Relaxed structures from a DFT study of these cases:
- a 2-atom Pt cluster on bare monoclinic HfO2(-111)
- a single Pt adatom on bare monoclinic HfO2(-111)
- a 3-atom Pt cluster on bare monoclinic HfO2(-111)
- a 4-atom Pt cluster on bare monoclinic HfO2(-111)
- a 5-atom Pt cluster on bare monoclinic HfO2(-111)
- a 6-atom Pt cluster on bare monoclinic HfO2(-111)

They can include metastable forms and reference structures, such as a clean host or a free molecule. Learned potentials proposed many of the starting structures, and made any amorphous part.

A slab (Hf36O72Pt3), relaxed in PBEsol with the first 36 atoms held:
111
Lattice="11.8704 0 0 -4.9449 11.0328 0 0 0 27.3" pbc="T T F"
O 7.924 3.174 2
O 2.319 6.852 2
O -3.286 10.529 2
O 10.59 0.416 2.448
O 4.985 4.093 2.448
O -0.62 7.771 2.448
O 4.385 0.5 2.553
O -1.22 4.177 2.553
O 5.045 7.855 2.553
O 8.164 0.628 2.949
Hf 9.442 2.306 2.904
O 2.559 4.306 2.949
Hf 3.837 5.984 2.904
O -3.046 7.983 2.949
Hf -1.768 9.662 2.904
O 1.771 1.988 3.136
O 8.036 5.665 3.136
O 2.431 9.343 3.136
Hf 3.79 2.556 3.16
Hf -1.815 6.234 3.16
Hf 4.451 9.911 3.16
Hf 6.25 0.095 3.445
Hf 0.579 0.316 3.425
Hf 0.645 3.772 3.445
Hf 6.844 3.994 3.425
Hf 6.91 7.45 3.445
Hf 1.239 7.671 3.425
O 5.826 2.098 3.943
O 0.221 5.776 3.943
O 6.486 9.454 3.943
O -0.571 2.208 4.154
O 5.695 5.886 4.154
O 0.09 9.564 4.154
O 8.513 3.06 4.492
O 2.908 6.738 4.492
O -2.697 10.416 4.492
O 3.749 2.892 5.127
O -1.866 6.58 5.133
O 4.385 10.262 5.122
O 6.635 0.186 5.501
O 1.029 3.866 5.492
O 7.294 7.514 5.495
O 0.215 0.264 5.719
O 6.505 3.941 5.737
O 0.893 7.625 5.731
Hf 5.49 2.014 6.031
Hf -0.124 5.704 6.023
Hf 6.13 9.38 6.039
O 4.218 0.425 6.209
O -1.4 4.108 6.167
O 4.87 7.774 6.177
Hf -0.297 2.239 6.252
Hf 5.992 5.923 6.266
Hf 0.38 9.607 6.297
Hf 8.539 3.541 6.502
Hf 2.929 7.226 6.496
Hf -2.676 10.859 6.482
O 9.647 1.68 6.599
O 4.04 5.357 6.563
O -1.55 9.021 6.576
Hf 2.783 3.783 6.712
Hf 8.38 0.073 6.758
Hf -2.838 7.446 6.76
O 1.77 1.832 6.978
O 8.04 5.521 7.07
O 2.399 9.202 7.07
O -3.969 9.266 7.202
O 7.22 1.923 7.3
O 1.619 5.602 7.271
O 4.518 2.888 7.64
O -1.081 6.55 7.648
O 5.08 10.179 7.615
O -0.233 2.823 8.26
O 6.003 6.375 8.272
O 0.377 10.058 8.337
O 8.849 3.564 8.632
O 3.231 7.239 8.611
O -2.336 10.932 8.634
O 2.438 3.67 8.791
O 8.045 0.023 8.879
O -3.143 7.423 8.864
O 0.092 0.178 9.091
Hf 1.427 1.756 9.129
Hf 7.606 2.023 9.343
Hf 7.676 5.492 9.344
Hf 2.02 5.672 9.318
Hf -3.681 9.433 9.343
Hf 2.078 9.138 9.362
Hf 4.465 3.251 9.608
O 6.488 3.811 9.636
Hf -1.098 6.861 9.621
O 0.91 7.446 9.643
O 6.3 8.828 9.621
Hf 5.121 10.594 9.644
Hf 5.067 7.173 9.843
O 5.663 1.498 9.857
Hf -1.19 3.456 9.866
O 0.127 5.124 9.899
Hf -0.514 10.817 9.964
O 9.491 1.655 10.25
O 3.876 5.261 10.203
O -2.314 5.332 10.305
O 3.929 9.012 10.344
O 3.226 1.759 10.428
O -1.522 8.848 10.357
O 0.429 2.557 10.781
O 6.6 6.329 10.76
O 1.049 9.986 10.808
Pt 1.516 0.953 11.594
Pt -2.939 9.532 11.786
Pt 6.718 10.504 12.452

A slab (Hf36O72Pt3), relaxed in rev-vdW-DF2 with the first 36 atoms held:
111
Lattice="11.8704 0 0 -4.9449 11.0328 0 0 0 27.3" pbc="T T F"
O 7.924 3.174 2
O 2.319 6.852 2
O -3.286 10.529 2
O 10.59 0.416 2.448
O 4.985 4.093 2.448
O -0.62 7.771 2.448
O 4.385 0.5 2.553
O -1.22 4.177 2.553
O 5.045 7.855 2.553
O 8.164 0.628 2.949
Hf 9.442 2.306 2.904
O 2.559 4.306 2.949
Hf 3.837 5.984 2.904
O -3.046 7.983 2.949
Hf -1.768 9.662 2.904
O 1.771 1.988 3.136
O 8.036 5.665 3.136
O 2.431 9.343 3.136
Hf 3.79 2.556 3.16
Hf -1.815 6.234 3.16
Hf 4.451 9.911 3.16
Hf 6.25 0.095 3.445
Hf 0.579 0.316 3.425
Hf 0.645 3.772 3.445
Hf 6.844 3.994 3.425
Hf 6.91 7.45 3.445
Hf 1.239 7.671 3.425
O 5.826 2.098 3.943
O 0.221 5.776 3.943
O 6.486 9.454 3.943
O -0.571 2.208 4.154
O 5.695 5.886 4.154
O 0.09 9.564 4.154
O 8.513 3.06 4.492
O 2.908 6.738 4.492
O -2.697 10.416 4.492
O 3.744 2.892 5.143
O -1.867 6.585 5.147
O 4.381 10.265 5.137
O 6.64 0.187 5.516
O 1.036 3.866 5.507
O 7.298 7.515 5.508
O 0.214 0.265 5.74
O 6.5 3.938 5.758
O 0.889 7.623 5.753
Hf -0.123 5.707 6.045
Hf 5.491 2.018 6.054
Hf 6.129 9.384 6.063
O 4.216 0.426 6.23
O -1.403 4.109 6.182
O 4.868 7.773 6.198
Hf -0.296 2.242 6.277
Hf 5.991 5.923 6.291
Hf 0.382 9.608 6.32
Hf 8.536 3.536 6.522
Hf 2.927 7.22 6.518
Hf -2.679 10.856 6.502
O 9.647 1.677 6.624
O 4.037 5.351 6.582
O -1.55 9.017 6.602
Hf 2.781 3.773 6.745
Hf 8.382 0.064 6.789
Hf -2.84 7.437 6.782
O 1.769 1.829 7.02
O 8.04 5.519 7.094
O 2.399 9.199 7.1
O -3.974 9.264 7.239
O 7.214 1.917 7.34
O 1.611 5.596 7.313
O 4.523 2.881 7.687
O -1.08 6.539 7.692
O 5.084 10.17 7.655
O -0.238 2.826 8.302
O 5.99 6.353 8.318
O 0.374 10.056 8.379
O 3.233 7.238 8.648
O 8.849 3.566 8.666
O -2.332 10.932 8.675
O 2.44 3.667 8.842
O 8.047 0.016 8.931
O -3.148 7.411 8.9
O 0.092 0.178 9.146
Hf 1.424 1.753 9.187
Hf 7.604 2.019 9.397
Hf 7.672 5.489 9.397
Hf 2.013 5.67 9.373
Hf 2.079 9.137 9.419
Hf -3.666 9.418 9.392
Hf 4.46 3.246 9.671
O 6.485 3.808 9.704
Hf -1.11 6.866 9.676
O 0.9 7.452 9.696
O 6.3 8.818 9.659
Hf 5.126 10.586 9.714
O 5.662 1.489 9.911
Hf -1.201 3.459 9.923
Hf 5.061 7.167 9.907
O 0.121 5.125 9.958
Hf -0.52 10.814 10.014
O 9.481 1.662 10.327
O 3.866 5.261 10.283
O -2.325 5.332 10.381
O -1.587 8.867 10.414
O 3.922 8.997 10.426
O 3.22 1.741 10.498
O 0.426 2.567 10.844
O 6.61 6.333 10.829
O 1.039 9.974 10.877
Pt 1.465 0.933 11.688
Pt -3.08 9.479 11.9
Pt 6.569 10.531 12.497

A slab (Hf36O72Pt3), relaxed in PBEsol with the first 36 atoms held:
111
Lattice="11.8704 0 0 -4.9449 11.0328 0 0 0 27.3" pbc="T T F"
O 7.924 3.174 2
O 2.319 6.852 2
O -3.286 10.529 2
O 10.59 0.416 2.448
O 4.985 4.093 2.448
O -0.62 7.771 2.448
O 4.385 0.5 2.553
O -1.22 4.177 2.553
O 5.045 7.855 2.553
O 8.164 0.628 2.949
Hf 9.442 2.306 2.904
O 2.559 4.306 2.949
Hf 3.837 5.984 2.904
O -3.046 7.983 2.949
Hf -1.768 9.662 2.904
O 1.771 1.988 3.136
O 8.036 5.665 3.136
O 2.431 9.343 3.136
Hf 3.79 2.556 3.16
Hf -1.815 6.234 3.16
Hf 4.451 9.911 3.16
Hf 6.25 0.095 3.445
Hf 0.579 0.316 3.425
Hf 0.645 3.772 3.445
Hf 6.844 3.994 3.425
Hf 6.91 7.45 3.445
Hf 1.239 7.671 3.425
O 5.826 2.098 3.943
O 0.221 5.776 3.943
O 6.486 9.454 3.943
O -0.571 2.208 4.154
O 5.695 5.886 4.154
O 0.09 9.564 4.154
O 8.513 3.06 4.492
O 2.908 6.738 4.492
O -2.697 10.416 4.492
O 3.734 2.898 5.134
O -1.868 6.579 5.126
O 4.4 10.245 5.125
O 6.638 0.181 5.493
O 1.033 3.853 5.499
O 7.291 7.538 5.496
O 0.233 0.265 5.726
O 6.489 3.943 5.733
O 0.888 7.618 5.736
Hf 5.482 2.022 6.02
Hf -0.119 5.699 6.041
Hf 6.144 9.37 6.023
O 4.208 0.426 6.164
O -1.393 4.106 6.183
O 4.872 7.781 6.216
Hf -0.279 2.247 6.268
Hf 5.981 5.928 6.3
Hf 0.371 9.598 6.265
Hf 8.53 3.551 6.497
Hf 2.925 7.177 6.501
Hf -2.674 10.896 6.491
O 9.644 1.682 6.566
O 4.04 5.338 6.577
O -1.558 9.03 6.593
Hf 8.384 0.106 6.715
Hf -2.837 7.428 6.739
Hf 2.759 3.764 6.765
O 8.012 5.524 7.041
O 2.443 9.181 7.027
O 1.759 1.837 7.058
O 7.22 1.927 7.27
O 1.617 5.593 7.276
O -3.986 9.274 7.269
O 4.511 2.853 7.644
O -1.136 6.536 7.633
O 5.189 10.266 7.62
O -0.267 2.727 8.273
O 5.978 6.374 8.321
O 0.459 10.169 8.254
O 8.82 3.57 8.609
O 3.232 7.24 8.647
O -2.353 10.907 8.605
O 8.042 0.018 8.798
O -3.197 7.35 8.837
O 2.432 3.692 8.857
Hf 2.18 9.148 9.205
Hf 1.405 1.809 9.345
Hf 7.624 2.003 9.324
O 0.777 7.545 9.323
Hf -3.607 9.36 9.315
Hf 7.627 5.457 9.362
Hf 1.992 5.688 9.422
O 0.25 0.126 9.616
Hf 4.495 3.131 9.611
Hf -1.207 6.897 9.62
Hf 5.16 10.632 9.581
O 6.492 3.742 9.667
O 0.06 5.176 9.773
Hf -0.569 10.784 9.823
O 5.736 1.385 9.903
Hf -1.2 3.496 9.855
O 6.372 8.854 9.865
Hf 5.068 7.205 9.958
O 9.482 1.61 10.205
O 4.017 5.115 10.2
O -1.763 8.961 10.209
O 3.275 1.625 10.307
O -2.363 5.343 10.326
O 3.975 9.137 10.25
O 0.322 2.626 10.76
O 6.609 6.296 10.804
O 0.875 9.725 10.797
Pt 1.38 7.783 11.361
Pt 3.214 6.125 11.837
Pt 2.334 7.617 13.574

A slab (Hf36O72Pt3), relaxed in rev-vdW-DF2 with the first 36 atoms held:
111
Lattice="11.8704 0 0 -4.9449 11.0328 0 0 0 27.3" pbc="T T F"
O 7.924 3.174 2
O 2.319 6.852 2
O -3.286 10.529 2
O 10.59 0.416 2.448
O 4.985 4.093 2.448
O -0.62 7.771 2.448
O 4.385 0.5 2.553
O -1.22 4.177 2.553
O 5.045 7.855 2.553
O 8.164 0.628 2.949
Hf 9.442 2.306 2.904
O 2.559 4.306 2.949
Hf 3.837 5.984 2.904
O -3.046 7.983 2.949
Hf -1.768 9.662 2.904
O 1.771 1.988 3.136
O 8.036 5.665 3.136
O 2.431 9.343 3.136
Hf 3.79 2.556 3.16
Hf -1.815 6.234 3.16
Hf 4.451 9.911 3.16
Hf 6.25 0.095 3.445
Hf 0.579 0.316 3.425
Hf 0.645 3.772 3.445
Hf 6.844 3.994 3.425
Hf 6.91 7.45 3.445
Hf 1.239 7.671 3.425
O 5.826 2.098 3.943
O 0.221 5.776 3.943
O 6.486 9.454 3.943
O -0.571 2.208 4.154
O 5.695 5.886 4.154
O 0.09 9.564 4.154
O 8.513 3.06 4.492
O 2.908 6.738 4.492
O -2.697 10.416 4.492
O 3.73 2.901 5.149
O -1.871 6.582 5.141
O 4.395 10.246 5.14
O 6.644 0.183 5.506
O 1.038 3.855 5.514
O 7.296 7.54 5.51
O 0.229 0.264 5.747
O 6.485 3.941 5.754
O 0.886 7.616 5.758
Hf 5.483 2.026 6.04
Hf 6.145 9.375 6.044
Hf -0.119 5.702 6.063
O 4.207 0.425 6.184
O -1.395 4.105 6.204
O 4.871 7.78 6.238
Hf -0.28 2.248 6.294
Hf 5.981 5.93 6.326
Hf 0.372 9.6 6.29
Hf 8.527 3.545 6.518
Hf 2.924 7.174 6.524
Hf -2.676 10.891 6.512
O 9.642 1.677 6.587
O 4.038 5.335 6.6
O -1.559 9.025 6.615
Hf 8.382 0.096 6.745
Hf 2.757 3.755 6.793
Hf -2.839 7.42 6.767
O 1.758 1.835 7.086
O 8.012 5.522 7.068
O 2.442 9.179 7.061
O 7.212 1.922 7.31
O 1.61 5.59 7.318
O -3.994 9.27 7.309
O 4.512 2.84 7.686
O -1.135 6.525 7.674
O 5.194 10.258 7.665
O -0.281 2.705 8.323
O 0.448 10.158 8.299
O 5.975 6.368 8.367
O 8.826 3.567 8.644
O -2.353 10.905 8.64
O 3.234 7.24 8.69
O 8.043 0.013 8.844
O 2.428 3.685 8.902
O -3.197 7.344 8.882
Hf 2.173 9.145 9.262
Hf 1.402 1.807 9.404
Hf 7.622 1.999 9.377
Hf 7.626 5.456 9.42
O 0.772 7.543 9.38
Hf -3.61 9.355 9.367
Hf 1.991 5.683 9.473
Hf 5.155 10.625 9.642
O 0.247 0.123 9.684
Hf 4.491 3.125 9.666
O 6.49 3.741 9.724
Hf -1.21 6.89 9.675
O 0.058 5.167 9.826
Hf -1.208 3.487 9.921
O 6.368 8.841 9.914
Hf -0.576 10.78 9.886
O 5.735 1.377 9.954
Hf 5.058 7.195 10.023
O 4.016 5.114 10.247
O 9.475 1.609 10.283
O -1.769 8.959 10.284
O 3.965 9.133 10.331
O 3.268 1.618 10.385
O -2.369 5.334 10.407
O 0.329 2.628 10.832
O 6.611 6.292 10.875
O 0.888 9.741 10.866
Pt 1.378 7.779 11.451
Pt 3.219 6.1 11.933
Pt 2.348 7.622 13.681

A slab (Hf36O72Pt4, net moment 2 μB), relaxed in r2SCAN+rVV10 with the first 36 atoms held:
112
Lattice="11.8704 0 0 -4.9449 11.0328 0 0 0 27.3" pbc="T T F"
O 7.924 3.174 2
O 2.319 6.852 2
O -3.286 10.529 2
O 10.59 0.416 2.448
O 4.985 4.093 2.448
O -0.62 7.771 2.448
O 4.385 0.5 2.553
O -1.22 4.177 2.553
O 5.045 7.855 2.553
O 8.164 0.628 2.949
Hf 9.442 2.306 2.904
O 2.559 4.306 2.949
Hf 3.837 5.984 2.904
O -3.046 7.983 2.949
Hf -1.768 9.662 2.904
O 1.771 1.988 3.136
O 8.036 5.665 3.136
O 2.431 9.343 3.136
Hf 3.79 2.556 3.16
Hf -1.815 6.234 3.16
Hf 4.451 9.911 3.16
Hf 6.25 0.095 3.445
Hf 0.579 0.316 3.425
Hf 0.645 3.772 3.445
Hf 6.844 3.994 3.425
Hf 6.91 7.45 3.445
Hf 1.239 7.671 3.425
O 5.826 2.098 3.943
O 0.221 5.776 3.943
O 6.486 9.454 3.943
O -0.571 2.208 4.154
O 5.695 5.886 4.154
O 0.09 9.564 4.154
O 8.513 3.06 4.492
O 2.908 6.738 4.492
O -2.697 10.416 4.492
O 3.739 2.896 5.134
O -1.882 6.564 5.12
O 4.396 10.233 5.135
O 6.641 0.172 5.5
O 1.029 3.832 5.505
O 7.284 7.543 5.492
O 0.24 0.268 5.728
O 6.493 3.936 5.738
O 0.891 7.627 5.731
Hf 5.493 2.022 6.028
Hf 6.145 9.378 6.034
Hf -0.123 5.711 6.055
O 4.22 0.432 6.185
O 4.879 7.787 6.241
Hf -0.29 2.232 6.285
O -1.372 4.098 6.264
Hf 5.988 5.923 6.287
Hf 0.371 9.593 6.277
O 9.622 1.668 6.524
Hf 8.535 3.535 6.493
Hf 2.931 7.19 6.508
Hf -2.663 10.895 6.48
O 4.058 5.342 6.584
O -1.578 9.056 6.566
Hf 8.378 0.077 6.737
Hf 2.774 3.769 6.747
Hf -2.845 7.441 6.731
O 8.024 5.515 7.042
O 1.772 1.841 7.078
O 2.436 9.177 7.061
O 1.649 5.598 7.227
O 7.222 1.912 7.286
O -3.989 9.287 7.279
O 4.522 2.852 7.648
O -1.138 6.647 7.571
O 5.209 10.288 7.647
O -0.315 2.478 8.336
O 6.019 6.4 8.295
O 0.428 10.112 8.281
O 8.834 3.546 8.604
O -2.4 10.942 8.613
O 3.184 7.223 8.685
O 2.428 3.656 8.847
O -3.198 7.353 8.845
O 3.099 11.02 8.832
Hf 1.461 1.745 9.299
Hf 7.627 1.978 9.342
O -0.069 5.071 9.256
Hf 2.128 9.118 9.31
Hf -3.609 9.374 9.332
Hf 7.622 5.463 9.366
Hf 1.935 5.633 9.391
O 0.75 7.501 9.379
Hf 4.513 3.127 9.614
Hf -1.226 6.869 9.594
Hf 5.154 10.611 9.62
O 6.523 3.738 9.664
O 0.27 0.138 9.815
Hf -1.247 3.511 9.8
O 6.355 8.847 9.791
O 5.74 1.394 9.89
Hf 5.062 7.191 9.897
Hf -0.526 10.756 9.884
O 4.157 5.164 10.004
O 9.482 1.603 10.247
O -1.768 8.979 10.211
O 3.281 1.616 10.33
O -2.362 5.314 10.34
O 3.961 9.094 10.31
O 0.416 2.818 10.829
O 6.6 6.316 10.797
O 0.959 9.779 10.796
Pt 0.987 7.121 11.459
Pt 3.342 5.62 11.838
Pt 1.029 4.47 11.878
Pt 1.703 6.162 13.66

A slab (Hf36O72Pt4, net moment 2 μB), relaxed in r2SCAN+rVV10 with the first 36 atoms held:
112
Lattice="11.8704 0 0 -4.9449 11.0328 0 0 0 27.3" pbc="T T F"
O 7.924 3.174 2
O 2.319 6.852 2
O -3.286 10.529 2
O 10.59 0.416 2.448
O 4.985 4.093 2.448
O -0.62 7.771 2.448
O 4.385 0.5 2.553
O -1.22 4.177 2.553
O 5.045 7.855 2.553
O 8.164 0.628 2.949
Hf 9.442 2.306 2.904
O 2.559 4.306 2.949
Hf 3.837 5.984 2.904
O -3.046 7.983 2.949
Hf -1.768 9.662 2.904
O 1.771 1.988 3.136
O 8.036 5.665 3.136
O 2.431 9.343 3.136
Hf 3.79 2.556 3.16
Hf -1.815 6.234 3.16
Hf 4.451 9.911 3.16
Hf 6.25 0.095 3.445
Hf 0.579 0.316 3.425
Hf 0.645 3.772 3.445
Hf 6.844 3.994 3.425
Hf 6.91 7.45 3.445
Hf 1.239 7.671 3.425
O 5.826 2.098 3.943
O 0.221 5.776 3.943
O 6.486 9.454 3.943
O -0.571 2.208 4.154
O 5.695 5.886 4.154
O 0.09 9.564 4.154
O 8.513 3.06 4.492
O 2.908 6.738 4.492
O -2.697 10.416 4.492
O 3.74 2.89 5.131
O -1.884 6.577 5.119
O 4.393 10.229 5.136
O 6.641 0.172 5.504
O 1.025 3.826 5.498
O 7.292 7.544 5.497
O 0.236 0.264 5.729
O 6.498 3.943 5.737
O 0.888 7.636 5.725
Hf 5.489 2.029 6.033
Hf 6.146 9.373 6.033
Hf -0.127 5.713 6.056
O 4.216 0.435 6.192
O -1.381 4.1 6.238
O 4.885 7.785 6.235
Hf -0.29 2.236 6.273
Hf 5.992 5.927 6.298
Hf 0.37 9.592 6.28
O 9.625 1.671 6.531
Hf 8.535 3.544 6.495
Hf 2.932 7.185 6.498
Hf -2.666 10.89 6.473
O 4.062 5.341 6.558
O -1.572 9.056 6.582
Hf 8.38 0.088 6.736
Hf 2.774 3.783 6.73
Hf -2.834 7.433 6.748
O 1.771 1.836 7.061
O 8.024 5.524 7.058
O 2.432 9.175 7.069
O 1.649 5.599 7.196
O 7.221 1.921 7.286
O -3.988 9.285 7.299
O -1.152 6.612 7.58
O 5.202 10.278 7.643
O 4.535 2.881 7.651
O -0.309 2.528 8.315
O 5.986 6.355 8.328
O 0.433 10.134 8.298
O 8.842 3.541 8.612
O 3.24 7.21 8.635
O -2.378 10.953 8.615
O 2.448 3.69 8.805
O 3.088 11.022 8.825
O -3.166 7.36 8.883
Hf 2.134 9.052 9.242
Hf 1.45 1.75 9.254
Hf 7.611 1.98 9.338
O -0.07 5.077 9.289
O 0.783 7.508 9.262
Hf -3.609 9.363 9.347
Hf 7.645 5.473 9.384
Hf 1.907 5.666 9.387
Hf 4.493 3.213 9.622
Hf -1.155 6.885 9.633
Hf 5.145 10.601 9.61
O 0.262 0.134 9.723
O 6.509 3.764 9.655
Hf -1.252 3.496 9.815
O 6.359 8.841 9.836
Hf -0.574 10.84 9.836
O 5.711 1.44 9.895
Hf 5.046 7.152 9.948
O 9.473 1.592 10.238
O -1.724 9.034 10.227
O 3.266 1.671 10.311
O 4.019 5.194 10.274
O 3.945 9.081 10.288
O -2.343 5.298 10.362
O 0.375 2.663 10.824
O 6.626 6.312 10.811
O 1.032 9.952 10.842
Pt 1.331 4.252 11.651
Pt 2.795 6.439 11.741
Pt 1.227 8.431 12.097
Pt 0.051 6.308 12.266

A slab (Hf36O72Pt4, net moment 2 μB), relaxed in r2SCAN+rVV10 with the first 36 atoms held:
112
Lattice="11.8704 0 0 -4.9449 11.0328 0 0 0 27.3" pbc="T T F"
O 7.924 3.174 2
O 2.319 6.852 2
O -3.286 10.529 2
O 10.59 0.416 2.448
O 4.985 4.093 2.448
O -0.62 7.771 2.448
O 4.385 0.5 2.553
O -1.22 4.177 2.553
O 5.045 7.855 2.553
O 8.164 0.628 2.949
Hf 9.442 2.306 2.904
O 2.559 4.306 2.949
Hf 3.837 5.984 2.904
O -3.046 7.983 2.949
Hf -1.768 9.662 2.904
O 1.771 1.988 3.136
O 8.036 5.665 3.136
O 2.431 9.343 3.136
Hf 3.79 2.556 3.16
Hf -1.815 6.234 3.16
Hf 4.451 9.911 3.16
Hf 6.25 0.095 3.445
Hf 0.579 0.316 3.425
Hf 0.645 3.772 3.445
Hf 6.844 3.994 3.425
Hf 6.91 7.45 3.445
Hf 1.239 7.671 3.425
O 5.826 2.098 3.943
O 0.221 5.776 3.943
O 6.486 9.454 3.943
O -0.571 2.208 4.154
O 5.695 5.886 4.154
O 0.09 9.564 4.154
O 8.513 3.06 4.492
O 2.908 6.738 4.492
O -2.697 10.416 4.492
O 3.74 2.889 5.131
O -1.883 6.577 5.119
O 4.393 10.229 5.136
O 6.64 0.172 5.504
O 1.025 3.827 5.497
O 7.292 7.544 5.496
O 0.235 0.264 5.729
O 6.497 3.943 5.736
O 0.887 7.634 5.726
Hf 5.488 2.03 6.033
Hf 6.145 9.373 6.033
Hf -0.125 5.713 6.055
O 4.216 0.434 6.194
O -1.382 4.1 6.237
O 4.885 7.784 6.236
Hf -0.29 2.238 6.273
Hf 5.992 5.928 6.299
Hf 0.371 9.593 6.281
O 9.625 1.672 6.534
Hf 8.535 3.542 6.495
Hf 2.932 7.182 6.502
Hf -2.667 10.888 6.473
O 4.061 5.342 6.558
O -1.572 9.055 6.582
Hf 8.379 0.087 6.737
Hf 2.774 3.783 6.733
Hf -2.836 7.433 6.746
O 1.771 1.836 7.061
O 8.026 5.523 7.056
O 2.433 9.174 7.069
O 1.647 5.597 7.2
O 7.22 1.922 7.286
O -3.988 9.284 7.296
O -1.151 6.611 7.582
O 5.201 10.278 7.64
O 4.534 2.883 7.651
O -0.308 2.532 8.317
O 5.988 6.354 8.327
O 0.432 10.129 8.299
O 8.842 3.543 8.615
O 3.236 7.207 8.641
O -2.38 10.951 8.614
O 2.448 3.689 8.809
O 3.087 11.023 8.823
O -3.167 7.359 8.878
Hf 2.129 9.055 9.249
Hf 1.449 1.745 9.253
Hf 7.609 1.982 9.338
O -0.07 5.076 9.3
O 0.783 7.504 9.271
Hf -3.609 9.361 9.345
Hf 7.646 5.473 9.386
Hf 1.903 5.663 9.396
Hf 4.491 3.212 9.624
Hf -1.156 6.883 9.625
Hf 5.144 10.598 9.607
O 0.259 0.128 9.714
O 6.509 3.764 9.655
Hf -1.255 3.49 9.821
O 6.359 8.838 9.831
Hf -0.575 10.84 9.837
O 5.707 1.442 9.887
Hf 5.046 7.152 9.945
O 9.469 1.593 10.238
O -1.722 9.029 10.225
O 3.263 1.669 10.312
O 4.031 5.197 10.276
O 3.947 9.082 10.285
O -2.34 5.306 10.366
O 0.357 2.626 10.828
O 6.627 6.314 10.811
O 1.034 9.972 10.839
Pt 1.312 4.201 11.657
Pt 2.781 6.369 11.764
Pt 1.278 8.456 12.09
Pt 0.154 6.31 12.303

A slab (Hf36O72Pt4), relaxed in r2SCAN+rVV10 with the first 36 atoms held:
112
Lattice="11.8704 0 0 -4.9449 11.0328 0 0 0 27.3" pbc="T T F"
O 7.924 3.174 2
O 2.319 6.852 2
O -3.286 10.529 2
O 10.59 0.416 2.448
O 4.985 4.093 2.448
O -0.62 7.771 2.448
O 4.385 0.5 2.553
O -1.22 4.177 2.553
O 5.045 7.855 2.553
O 8.164 0.628 2.949
Hf 9.442 2.306 2.904
O 2.559 4.306 2.949
Hf 3.837 5.984 2.904
O -3.046 7.983 2.949
Hf -1.768 9.662 2.904
O 1.771 1.988 3.136
O 8.036 5.665 3.136
O 2.431 9.343 3.136
Hf 3.79 2.556 3.16
Hf -1.815 6.234 3.16
Hf 4.451 9.911 3.16
Hf 6.25 0.095 3.445
Hf 0.579 0.316 3.425
Hf 0.645 3.772 3.445
Hf 6.844 3.994 3.425
Hf 6.91 7.45 3.445
Hf 1.239 7.671 3.425
O 5.826 2.098 3.943
O 0.221 5.776 3.943
O 6.486 9.454 3.943
O -0.571 2.208 4.154
O 5.695 5.886 4.154
O 0.09 9.564 4.154
O 8.513 3.06 4.492
O 2.908 6.738 4.492
O -2.697 10.416 4.492
O 3.734 2.903 5.121
O -1.864 6.568 5.13
O 4.399 10.259 5.135
O 6.638 0.16 5.503
O 1.03 3.867 5.497
O 7.302 7.534 5.493
O 0.223 0.262 5.743
O 6.49 3.952 5.733
O 0.899 7.629 5.73
Hf 5.486 2.029 6.046
Hf -0.114 5.7 6.031
Hf 6.151 9.377 6.026
O 4.225 0.421 6.219
O -1.389 4.113 6.203
O 4.872 7.787 6.162
Hf -0.28 2.253 6.301
Hf 5.974 5.922 6.275
Hf 0.376 9.595 6.285
Hf 8.539 3.523 6.489
Hf 2.938 7.231 6.495
O -1.578 9.026 6.539
Hf -2.675 10.897 6.492
O 9.659 1.668 6.599
O 4.044 5.364 6.604
Hf 2.769 3.757 6.735
Hf -2.827 7.446 6.721
Hf 8.375 0.087 6.751
O 1.762 1.84 7.036
O 8.039 5.514 7.036
O 2.422 9.206 7.086
O 7.247 1.924 7.226
O 1.618 5.619 7.279
O -3.996 9.264 7.28
O 4.451 2.865 7.607
O -1.061 6.594 7.643
O 5.179 10.194 7.654
O -0.243 2.75 8.299
O 6.061 6.504 8.275
O 0.339 9.93 8.327
O 8.839 3.611 8.643
O 3.245 7.26 8.617
O -2.388 10.885 8.593
O 2.416 3.697 8.841
O -3.157 7.354 8.82
O 8.048 0.017 8.859
O 6.344 3.869 9.232
Hf 1.358 1.786 9.341
Hf 7.777 5.458 9.251
Hf 2.001 5.711 9.327
Hf -3.601 9.334 9.333
Hf 7.658 2.026 9.359
Hf 2.082 9.177 9.371
O 5.623 1.4 9.491
Hf 4.367 3.221 9.613
Hf -1.1 6.933 9.612
Hf 5.171 10.496 9.615
O 0.249 0.061 9.653
O 0.924 7.517 9.745
O 0.108 5.197 9.847
Hf 5.058 7.096 9.861
O 6.403 8.741 9.931
Hf -0.63 10.799 9.857
O 9.79 1.511 9.972
Hf -1.181 3.519 9.969
O 3.838 5.313 10.218
O 3.234 1.635 10.288
O -2.302 5.445 10.309
O -1.742 8.965 10.256
O 3.939 8.988 10.332
O 0.399 2.651 10.791
O 6.558 6.023 10.804
O 1.035 10.149 10.829
Pt 6.527 3.859 11.347
Pt 6.204 1.405 11.518
Pt 8.899 2.147 11.723
Pt 7.17 2.716 13.493
